Relaxed crystal structures

Cu5ScO4 (P4/mmm), relaxed in r2SCAN:
{"group": "P4/mmm", "cell": {"a": 6.19, "c": 2.953}, "sites": [["Cu", "1a", 0, 0, 0], ["Cu", "4m", 0.3072, 0, 0.5], ["Sc", "1c", 0.5, 0.5, 0], ["O", "4k", 0.2992, 0.2992, 0.5]]}

Cu5ScO4 (P21/c), relaxed in r2SCAN:
{"group": "P2_1/c", "cell": {"a": 28.543, "b": 6.388, "c": 5.619, "beta": 91.98}, "sites": [["Cu", "2a", 0, 0, 0], ["Cu", "2c", 0, 0, 0.5], ["Cu", "4e", 0.0742, 0.2497, 0.2633], ["Cu", "4e", 0.0742, 0.7499, 0.2627], ["Cu", "4e", 0.1482, -0.0022, 0.0267], ["Cu", "4e", 0.1482, 0.0011, 0.5254], ["Cu", "4e", 0.222, 0.248, 0.2776], ["Cu", "4e", 0.222, 0.7492, 0.3008], ["Cu", "4e", 0.302, 0.5817, 0.1034], ["Cu", "4e", 0.3022, 0.4091, 0.5003], ["Cu", "4e", 0.5001, 0.1252, 0.7529], ["Sc", "4e", 0.4011, 0.1244, 0.4005], ["Sc", "4e", 0.4, 0.6246, 0.3988], ["O", "4e", 0.0414, -0.0002, 0.2573], ["O", "4e", 0.1069, 0.4998, 0.2687], ["O", "4e", 0.1899, -0.0014, 0.2833], ["O", "4e", 0.2531, 0.4985, 0.2949], ["O", "4e", 0.365, 0.1295, 0.0696], ["O", "4e", 0.3645, 0.6266, 0.0517], ["O", "4e", 0.4363, 0.1235, 0.7405], ["O", "4e", 0.436, 0.6273, 0.7363]]}

Cu5ScO4 (P-3m1), relaxed in r2SCAN:
{"group": "P-3m1", "cell": {"a": 6.281, "c": 30.168}, "sites": [["Cu", "1a", 0, 0, 0], ["Cu", "3e", 0.5, 0, 0], ["Cu", "2d", "1/3", "2/3", 0.075], ["Cu", "6i", 0.8317, 0.1683, 0.0755], ["Cu", "6i", 0.1677, 0.8323, 0.1468], ["Cu", "2d", "2/3", "1/3", 0.1563], ["Cu", "2c", 0, 0, 0.2136], ["Cu", "6i", 0.5027, 0.4973, 0.2366], ["Cu", "2d", "1/3", "2/3", 0.3086], ["Cu", "6i", 0.86, 0.14, 0.3094], ["Cu", "1b", 0, 0, 0.5], ["Cu", "3f", 0.5, 0, 0.5], ["Sc", "2d", "2/3", "1/3", 0.4055], ["Sc", "6i", 0.1668, 0.8332, 0.4045], ["O", "2d", "1/3", "2/3", 0.0141], ["O", "2c", 0, 0, 0.0602], ["O", "2d", "2/3", "1/3", 0.0944], ["O", "2d", "1/3", "2/3", 0.1364], ["O", "2c", 0, 0, 0.1542], ["O", "2d", "2/3", "1/3", 0.2183], ["O", "2d", "1/3", "2/3", 0.2478], ["O", "2c", 0, 0, 0.2722], ["O", "2d", "1/3", "2/3", 0.3692], ["O", "6i", 0.8297, 0.1703, 0.3701], ["O", "2c", 0, 0, 0.4392], ["O", "6i", 0.4983, 0.5017, 0.4396]]}

Cu5ScO4 (Immm), relaxed in r2SCAN:
{"group": "Immm", "cell": {"a": 9.112, "b": 8.139, "c": 3.243}, "sites": [["Sc", "2a", 0, 0, 0], ["Cu", "2d", 0.5, 0, 0.5], ["Cu", "8n", 0.3541, 0.1688, 0], ["O", "4e", 0.2253, 0, 0], ["O", "4h", 0, 0.1723, 0.5]]}

Cu5ScO4 (Pmma), relaxed in r2SCAN:
{"group": "Pmma", "cell": {"a": 6.431, "b": 30.407, "c": 4.08}, "sites": [["Sc", "2e", 0.25, 0, 0.0001], ["Sc", "4h", 0, 0.0642, 0.5], ["Cu", "4k", 0.25, 0.1576, 0.3911], ["Cu", "4g", 0, 0.2153, 0], ["Cu", "4k", 0.25, 0.2603, 0.5047], ["Cu", "4g", 0, 0.3089, 0], ["Cu", "4k", 0.25, 0.3565, 0.4996], ["Cu", "4g", 0, 0.4043, 0], ["Cu", "4k", 0.25, 0.4522, 0.5], ["Cu", "2b", 0, 0.5, 0], ["O", "2e", 0.25, 0, 0.5001], ["O", "4g", 0, 0.0449, 0], ["O", "4k", 0.25, 0.1004, 0.5094], ["O", "4k", 0.25, 0.2131, 0.2226], ["O", "4k", 0.25, 0.3087, 0.7753], ["O", "4k", 0.25, 0.4044, 0.2245], ["O", "2f", 0.25, 0.5, 0.7754]]}

Cu5ScO4 (P21/c), relaxed in r2SCAN:
{"group": "P2_1/c", "cell": {"a": 28.982, "b": 6.397, "c": 5.624, "beta": 93.67}, "sites": [["Cu", "4e", 0.0002, 0.2543, 0.2501], ["Cu", "4e", 0.073, -0.0048, 0.024], ["Cu", "4e", 0.073, -0.0048, 0.524], ["Cu", "4e", 0.1464, 0.2664, 0.2983], ["Cu", "4e", 0.1454, 0.7675, 0.2979], ["Cu", "4e", 0.2179, 0.9736, 0.0716], ["Cu", "4e", 0.218, 0.9735, 0.5718], ["Cu", "4e", 0.3072, 0.076, 0.8496], ["Cu", "4e", 0.3029, 0.6939, 0.8519], ["Cu", "4e", 0.5007, 0.1252, 0.2469], ["Sc", "4e", 0.4035, 0.124, 0.5495], ["Sc", "4e", 0.4006, 0.6244, 0.5513], ["O", "4e", 0.0322, 0.0041, 0.2606], ["O", "4e", 0.1137, -0.0143, 0.7875], ["O", "4e", 0.1786, 0.0181, 0.3089], ["O", "4e", 0.2558, 0.9103, 0.8344], ["O", "4e", 0.3683, 0.1356, 0.8693], ["O", "4e", 0.3653, 0.6187, 0.8728], ["O", "4e", 0.4378, 0.121, 0.227], ["O", "4e", 0.4362, 0.6297, 0.2316]]}

Cu5ScO4 (Pc), relaxed in r2SCAN:
{"group": "Pc", "cell": {"a": 52.124, "b": 3.293, "c": 5.343, "beta": 89.79}, "sites": [["Cu", "2a", 0, 0.9741, 0.333], ["O", "2a", 0.0345, 0.7628, 0.314], ["Sc", "2a", 0.0547, 0.7464, 0.6487], ["O", "2a", 0.0743, 0.7512, -0.013], ["Cu", "2a", 0.1093, 0.7503, -0.016], ["O", "2a", 0.1443, 0.75, -0.0191], ["Sc", "2a", 0.1641, 0.75, 0.3181], ["O", "2a", 0.1838, 0.75, 0.6554], ["Cu", "2a", 0.2188, 0.75, 0.6521], ["O", "2a", 0.2537, 0.75, 0.6489], ["Sc", "2a", 0.2736, 0.75, -0.014], ["O", "2a", 0.2932, 0.75, 0.3234], ["Cu", "2a", 0.3282, 0.75, 0.3201], ["O", "2a", 0.3632, 0.7501, 0.317], ["Sc", "2a", 0.383, 0.7505, 0.6544], ["O", "2a", 0.4029, 0.7535, -0.009], ["Cu", "2a", 0.4385, 0.6683, -0.0179], ["O", "2a", 0.4631, 0.5061, 0.2343], ["Cu", "2a", 0.485, 0.2456, -0.014], ["O", "2a", 0.5074, 1.0009, 0.2361], ["Cu", "2a", 0.5295, 0.749, -0.0146], ["O", "2a", 0.5519, 0.4963, 0.2334], ["Cu", "2a", 0.5744, 0.2499, 0.9804], ["O", "2a", 0.5965, 0.9911, 0.2262], ["Cu", "2a", 0.6188, 0.7499, 0.9709], ["O", "2a", 0.6411, 0.4835, 0.2135], ["Cu", "2a", 0.6635, 0.2501, 0.9542], ["O", "2a", 0.6857, 0.9733, 0.1926], ["Cu", "2a", 0.7079, 0.7508, 0.9286], ["O", "2a", 0.73, 0.4543, 0.1592], ["Cu", "2a", 0.7526, 0.2567, 0.8853], ["O", "2a", 0.7734, 0.9134, 0.0977], ["Cu", "2a", 0.8012, 0.9842, 0.839], ["Cu", "2a", 0.8268, 0.4974, 0.5888], ["Cu", "2a", 0.851, 0, 0.3386], ["Cu", "2a", 0.8761, 0.5006, 0.5877], ["Cu", "2a", 0.901, -0.0002, 0.3369], ["Cu", "2a", 0.9256, 0.4996, 0.5861], ["Cu", "2a", 0.951, 0.0015, 0.3354], ["Cu", "2a", 0.975, 0.5002, 0.5844]]}

Cu5ScO4 (P2/c), relaxed in r2SCAN:
{"group": "P2/c", "cell": {"a": 12.925, "b": 3.33, "c": 5.789, "beta": 85.83}, "sites": [["Sc", "2e", 0, 0.2482, 0.25], ["O", "4g", 0.0751, 0.2532, 0.571], ["Cu", "4g", 0.2159, 0.3028, 0.5468], ["O", "4g", 0.3594, 0.3407, 0.5234], ["Cu", "4g", 0.3708, -0.0008, 0.7712], ["Cu", "2b", 0.5, 0.5, 0]]}

Cu5ScO4 (P21/c), relaxed in r2SCAN:
{"group": "P2_1/c", "cell": {"a": 30.531, "b": 5.541, "c": 5.777, "beta": 90.69}, "sites": [["Sc", "4e", 0.0359, 0.0121, 0.7048], ["Sc", "4e", 0.0885, -0.0264, 0.2574], ["O", "4e", 0.0628, 0.3023, 0.4839], ["O", "4e", 0.0978, 0.8574, 0.6116], ["O", "4e", 0.0251, 0.8407, 0.3422], ["O", "4e", 0.1557, 0.0667, 0.2232], ["O", "4e", 0.2309, -0.0205, 0.7278], ["O", "4e", 0.3099, 0.0177, 0.2378], ["O", "4e", 0.3841, -0.0075, 0.7425], ["O", "4e", 0.4629, 0.0069, 0.2477], ["Cu", "4e", 0.1367, 0.3966, 0.2009], ["Cu", "4e", 0.1959, 0.0059, -0.0095], ["Cu", "4e", 0.1992, 0.0055, 0.4484], ["Cu", "4e", 0.2695, 0.265, 0.2344], ["Cu", "4e", 0.2702, 0.7694, 0.2339], ["Cu", "4e", 0.3471, 0.0011, -0.0093], ["Cu", "4e", 0.3471, 0.001, 0.4896], ["Cu", "4e", 0.4232, 0.2561, 0.2451], ["Cu", "4e", 0.4236, 0.7563, 0.2451], ["Cu", "2b", 0.5, 0, 0], ["Cu", "2d", 0.5, 0, 0.5]]}

Cu5ScO4 (Pbcn), relaxed in r2SCAN:
{"group": "Pbcn", "cell": {"a": 22.35, "b": 7.816, "c": 5.51}, "sites": [["Cu", "8d", 0.0498, 0.0288, 0.1484], ["Cu", "8d", 0.1175, 0.2527, 0.9114], ["Cu", "8d", 0.1675, 0.0317, 0.6118], ["Cu", "8d", 0.1878, 0.4955, 0.147], ["Cu", "8d", 0.2465, 0.2495, 0.8905], ["Sc", "8d", 0.0558, 0.3794, 0.4497], ["O", "4c", 0, 0.2082, 0.25], ["O", "4c", 0, 0.5554, 0.25], ["O", "8d", 0.0986, 0.163, 0.6008], ["O", "8d", 0.1089, 0.427, 0.1424], ["O", "8d", 0.2367, 0.0977, 0.1436]]}
